Relaxed structures from a DFT study of a free-standing (100) film of 8 cation layers cut from rock salt (Fm-3m) MgO; bare

They can include metastable forms, forms that only their symmetry keeps from distorting, and reference structures, such as a clean host or a free molecule. Many lattices were held, and may come from another functional. Learned potentials proposed many of the starting structures, and made any amorphous part.

A film (8 Mg and 8 O atoms), relaxed in r2SCAN+rVV10:
16
Lattice="2.9606 0 0 0 2.9606 0 0 0 28.7" pbc="T T F"
O 0.01 0.004 7.005
Mg 1.49 1.484 7.049
Mg 0.009 0.003 9.119
O 1.49 1.484 9.125
O 0.009 0.003 11.213
Mg 1.489 1.483 11.214
Mg 0.009 0.003 13.304
O 1.489 1.483 13.305
O 0.009 0.003 15.395
Mg 1.489 1.483 15.396
Mg 0.009 0.002 17.486
O 1.49 1.483 17.487
O 0.01 0.002 19.575
Mg 1.49 1.483 19.581
Mg 0.01 0.002 21.651
O 1.49 1.483 21.695
